Relaxed structures from a DFT study of atomic Cl adsorbed on bare monoclinic HfO2(001)

They can include metastable forms and reference structures, such as a clean host or a free molecule. Learned potentials proposed many of the starting structures, and made any amorphous part.

A slab (ClHf32O64, net moment 1 μB), relaxed in r2SCAN+rVV10 with the first 24 atoms held:
97
Lattice="10.179 0 0 0 10.3684 0 0 0 27" pbc="T T F"
O 4.043 3.686 5
O 9.132 3.686 5
O 4.043 8.87 5
O 9.132 8.87 5
O 1.29 1.035 5.263
O 6.38 1.035 5.263
O 1.29 6.219 5.263
O 6.38 6.219 5.263
Hf 2.806 4.949 5.895
Hf 7.896 4.949 5.895
Hf 2.806 10.133 5.895
Hf 7.896 10.133 5.895
Hf 0.106 2.399 6.099
Hf 5.196 2.399 6.099
Hf 0.106 7.583 6.099
Hf 5.196 7.583 6.099
O 1.55 3.67 6.667
O 6.64 3.67 6.667
O 1.55 8.854 6.667
O 6.64 8.854 6.667
O 3.633 1.3 6.998
O 8.723 1.3 6.998
O 3.633 6.484 6.998
O 8.723 6.484 6.998
O 3.929 3.97 7.567
O 9.017 3.962 7.6
O 3.925 9.143 7.591
O 9.014 9.158 7.596
O 0.876 1.592 7.982
O 5.964 1.596 7.979
O 0.876 6.774 7.996
O 5.964 6.787 7.985
Hf 2.475 2.804 8.453
Hf 7.557 2.803 8.474
Hf 2.46 8.003 8.479
Hf 7.555 7.995 8.469
Hf 4.763 0.219 8.815
Hf 9.822 0.252 8.822
Hf 4.739 5.422 8.806
Hf 9.842 5.408 8.832
O 1.205 4.124 9.327
O 6.341 4.2 9.269
O 6.322 9.336 9.311
O 1.215 9.368 9.302
O 3.206 1.304 9.714
O 8.268 1.298 9.709
O 3.185 6.494 9.728
O 8.29 6.5 9.732
O 3.604 3.854 10.115
O 8.701 3.859 10.23
O 3.567 9.028 10.202
O 8.676 9.042 10.208
O 5.579 1.004 10.613
O 0.475 1.055 10.669
O 0.457 6.181 10.673
O 5.539 6.192 10.656
Hf 2.066 4.925 11.11
Hf 7.134 4.953 11.092
Hf 2.038 10.133 11.102
Hf 7.154 10.165 11.122
Hf 4.352 2.397 11.4
Hf 9.501 2.45 11.544
Hf 4.288 7.53 11.498
Hf 9.408 7.565 11.457
O 5.982 3.53 11.864
O 0.78 8.799 11.944
O 5.803 8.885 11.982
O 0.848 3.683 12.128
O 2.838 1.277 12.322
O 8.008 1.282 12.332
O 7.853 6.487 12.344
O 2.795 6.376 12.359
O 3.309 3.841 12.713
O 8.225 3.971 12.948
O 3.113 9.064 12.877
O 8.191 9.132 12.909
O 5.252 1.514 13.215
O 0.047 6.737 13.335
O 5.144 6.756 13.31
O 0.185 1.612 13.389
Hf 1.939 2.596 13.806
Hf 6.693 2.788 13.794
Hf 1.527 8.017 13.85
Hf 6.586 8.034 13.802
Hf 4.114 0.104 13.962
Hf 9.064 0.286 14.039
Hf 8.801 5.618 14.043
Hf 3.847 5.362 14.092
O 5.528 4.189 14.577
O 0.336 9.362 14.689
O 5.517 9.344 14.787
O 2.834 1.201 14.924
O 7.786 1.496 14.93
O 2.696 6.813 14.916
O 7.665 6.825 14.995
O 2.701 3.959 15.21
Cl 0.072 4.136 15.428

A slab (ClHf32O64, net moment 1 μB), relaxed in r2SCAN+rVV10 with the first 24 atoms held:
97
Lattice="10.179 0 0 0 10.3684 0 0 0 27" pbc="T T F"
O 4.043 3.686 5
O 9.132 3.686 5
O 4.043 8.87 5
O 9.132 8.87 5
O 1.29 1.035 5.263
O 6.38 1.035 5.263
O 1.29 6.219 5.263
O 6.38 6.219 5.263
Hf 2.806 4.949 5.895
Hf 7.896 4.949 5.895
Hf 2.806 10.133 5.895
Hf 7.896 10.133 5.895
Hf 0.106 2.399 6.099
Hf 5.196 2.399 6.099
Hf 0.106 7.583 6.099
Hf 5.196 7.583 6.099
O 1.55 3.67 6.667
O 6.64 3.67 6.667
O 1.55 8.854 6.667
O 6.64 8.854 6.667
O 3.633 1.3 6.998
O 8.723 1.3 6.998
O 3.633 6.484 6.998
O 8.723 6.484 6.998
O 3.926 3.966 7.593
O 9.015 3.97 7.595
O 3.921 9.149 7.598
O 9.017 9.15 7.587
O 0.874 1.597 7.986
O 5.962 1.6 7.991
O 0.872 6.787 7.986
O 5.968 6.778 7.98
Hf 2.462 2.816 8.472
Hf 7.55 2.818 8.469
Hf 2.456 8.005 8.48
Hf 7.564 7.986 8.467
Hf 4.749 0.232 8.819
Hf 9.828 0.237 8.816
Hf 4.748 5.422 8.813
Hf 9.835 5.426 8.821
O 1.225 4.176 9.296
O 6.319 4.176 9.298
O 6.322 9.349 9.287
O 1.216 9.357 9.312
O 3.191 1.306 9.715
O 8.273 1.32 9.724
O 3.199 6.497 9.712
O 8.29 6.495 9.718
O 3.58 3.844 10.208
O 8.669 3.858 10.208
O 3.579 9.046 10.215
O 8.698 9.045 10.191
O 0.441 1.02 10.648
O 0.488 6.218 10.65
O 5.566 6.2 10.643
O 5.528 0.98 10.669
Hf 2.057 4.958 11.108
Hf 7.132 4.952 11.115
Hf 7.13 10.108 11.107
Hf 2.054 10.184 11.117
Hf 4.296 2.35 11.488
Hf 9.366 2.361 11.465
Hf 4.335 7.564 11.463
Hf 9.485 7.613 11.486
O 5.879 3.601 11.948
O 0.763 3.628 11.956
O 0.876 8.838 12.03
O 5.921 8.762 11.953
O 7.89 1.222 12.337
O 2.722 1.332 12.31
O 2.904 6.39 12.313
O 7.991 6.436 12.325
O 3.125 3.903 12.914
O 8.216 3.903 12.92
O 8.278 9.064 12.851
O 3.24 9.092 12.959
O 0.066 1.536 13.307
O 5.168 1.518 13.318
O 5.237 6.724 13.301
O 0.191 6.785 13.315
Hf 1.56 2.795 13.733
Hf 6.59 2.854 13.847
Hf 6.845 7.821 13.767
Hf 8.919 0.287 14.049
Hf 9.171 5.387 13.995
Hf 3.915 5.463 14.027
Hf 1.559 8.146 13.978
Hf 4.239 10.339 14.175
O 0.46 4.132 14.669
O 5.405 4.189 14.687
O 5.867 9.313 14.666
O 0.157 9.37 14.711
O 2.97 1.587 14.856
O 7.91 6.555 14.936
O 2.644 6.665 14.916
O 7.731 1.6 14.951
Cl 2.875 9.522 16.06
